Relaxed structures from a DFT study of these cases:
- solid Ga(acac)3; molecular crystal, 4 formula units per primitive cell, hypothetical packing copied from the Al analogue
- gaseous Ga(acac)3; 4 formula units per primitive cell, hypothetical packing copied from the Al analogue

They can include metastable forms, forms that only their symmetry keeps from distorting, and reference structures, such as a clean host or a free molecule. Many lattices were held, and may come from another functional.

The crystal (GaC15H21O6), relaxed in rev-vdW-DF2 with the lattice free:
{"group": "P2_1/c", "cell": {"a": 13.67, "b": 7.422, "c": 16.093, "beta": 99.61}, "sites": [["C", "4e", 0.0109, 0.7395, 0.012], ["C", "4e", 0.0216, 0.6768, 0.4356], ["C", "4e", 0.0672, 0.6105, 0.1565], ["C", "4e", 0.0699, 0.122, 0.1242], ["C", "4e", 0.0892, 0.6829, 0.0741], ["C", "4e", 0.2041, 0.2224, 0.3311], ["C", "4e", 0.2309, 0.0288, 0.3507], ["C", "4e", 0.2753, 0.575, 0.7944], ["C", "4e", 0.3063, 0.7446, 0.3065], ["C", "4e", 0.3357, 0.2323, 0.5932], ["C", "4e", 0.3402, 0.0782, 0.0611], ["C", "4e", 0.3583, 0.6577, 0.2415], ["C", "4e", 0.4284, 0.5209, 0.5799], ["C", "4e", 0.4399, 0.7033, 0.5598], ["C", "4e", 0.4614, 0.2076, 0.4127], ["Ga", "4e", 0.2358, 0.7257, 0.4683], ["H", "4e", 0.0042, 0.0387, 0.3521], ["H", "4e", 0.0512, 0.0187, 0.1679], ["H", "4e", 0.0639, 0.7229, 0.201], ["H", "4e", 0.0645, 0.2211, 0.4754], ["H", "4e", 0.0987, 0.2404, 0.1618], ["H", "4e", 0.1231, 0.2346, 0.3119], ["H", "4e", 0.1276, 0.5216, 0.1857], ["H", "4e", 0.1286, 0.0741, 0.0906], ["H", "4e", 0.2238, 0.194, 0.8879], ["H", "4e", 0.2403, 0.2237, 0.7802], ["H", "4e", 0.2893, 0.2304, 0.6432], ["H", "4e", 0.2897, 0.5097, 0.7367], ["H", "4e", 0.2992, 0.1425, 0.5429], ["H", "4e", 0.3093, 0.6559, 0.1796], ["H", "4e", 0.3805, 0.5195, 0.2607], ["H", "4e", 0.4018, 0.1929, 0.8964], ["H", "4e", 0.4095, 0.1793, 0.6193], ["H", "4e", 0.4245, 0.7368, 0.2339], ["H", "4e", 0.4438, 0.1157, 0.4619], ["H", "4e", 0.4648, 0.1233, 0.3566], ["H", "4e", 0.4938, 0.0489, 0.1128], ["O", "4e", 0.1048, 0.6446, 0.4104], ["O", "4e", 0.1823, 0.693, 0.0686], ["O", "4e", 0.2099, 0.5286, 0.9215], ["O", "4e", 0.2584, 0.0185, 0.0178], ["O", "4e", 0.2944, 0.6451, 0.3696], ["O", "4e", 0.3706, 0.694, 0.0217]]}

A free molecule (15 C, 1 Ga, 21 H and 6 O atoms), relaxed in rev-vdW-DF2:
43
pbc="F F F"
H -2.926 -3.334 -0.141
H 3.772 -0.309 -2.086
H -0.661 3.673 2.277
H -1.439 -3.161 2.946
H -3.01 -3.556 2.173
H -2.778 -2.009 3.055
H -2.943 -1.667 -3.159
H -3.096 -3.313 -2.459
H -1.58 -2.79 -3.265
H 3.645 -2.551 0.504
H 4.291 -2.377 -1.161
H 2.857 -3.405 -0.831
H 1.793 2.029 -3.655
H 3.502 1.704 -3.216
H 2.527 2.901 -2.302
H 1.744 1.723 3.785
H 1.323 3.438 3.464
H 2.611 2.613 2.525
H -2.781 3.615 -0.426
H -2.706 4.156 1.284
H -3.639 2.695 0.819
O -0.988 -1.086 1.367
O -1.06 -0.921 -1.475
O 1.338 -1.394 -0.091
O 0.839 1.098 -1.379
O 0.95 0.891 1.412
O -1.514 1.346 0.053
C -2.235 -2.492 -0.109
C 2.802 -0.249 -1.594
C -0.523 2.749 1.716
C -1.801 -2.057 1.154
C -1.859 -1.916 -1.335
C 2.438 -1.31 -0.748
C 2.004 0.874 -1.87
C 0.636 2 1.979
C -1.522 2.395 0.795
C -2.3 -2.75 2.395
C -2.414 -2.469 -2.622
C 3.378 -2.473 -0.562
C 2.504 1.93 -2.821
C 1.627 2.49 3.003
C -2.728 3.282 0.622
Ga -0.079 -0.012 -0.02

A free molecule (15 C, 1 Ga, 21 H and 6 O atoms), relaxed in rev-vdW-DF2:
43
pbc="F F F"
H -2.89 -3.256 -0.101
H 3.619 -0.483 -2.374
H -0.71 3.645 2.413
H -2.992 -3.469 2.211
H -2.751 -1.92 3.086
H -1.425 -3.088 2.999
H -3.031 -3.255 -2.421
H -1.504 -2.752 -3.218
H -2.857 -1.615 -3.129
H 4.158 -2.526 -1.406
H 2.716 -3.465 -0.898
H 3.684 -2.625 0.322
H 1.643 1.97 -3.739
H 3.367 1.542 -3.486
H 2.577 2.813 -2.495
H 1.737 1.725 3.877
H 1.276 3.437 3.602
H 2.596 2.675 2.655
H -2.781 3.63 -0.332
H -2.747 4.113 1.396
H -3.633 2.645 0.866
O -0.926 -1.034 1.412
O -0.975 -0.882 -1.435
O 1.408 -1.342 -0.038
O 0.905 1.144 -1.339
O 1.001 0.952 1.461
O -1.457 1.384 0.085
C -2.186 -2.425 -0.069
C 2.726 -0.345 -1.765
C -0.536 2.748 1.819
C -1.754 -1.992 1.196
C -1.79 -1.864 -1.294
C 2.417 -1.35 -0.833
C 1.981 0.829 -1.965
C 0.645 2.028 2.066
C -1.509 2.402 0.867
C -2.274 -2.67 2.436
C -2.34 -2.419 -2.583
C 3.31 -2.557 -0.711
C 2.436 1.838 -2.987
C 1.61 2.512 3.117
C -2.735 3.262 0.705
Ga -0.008 0.041 0.027
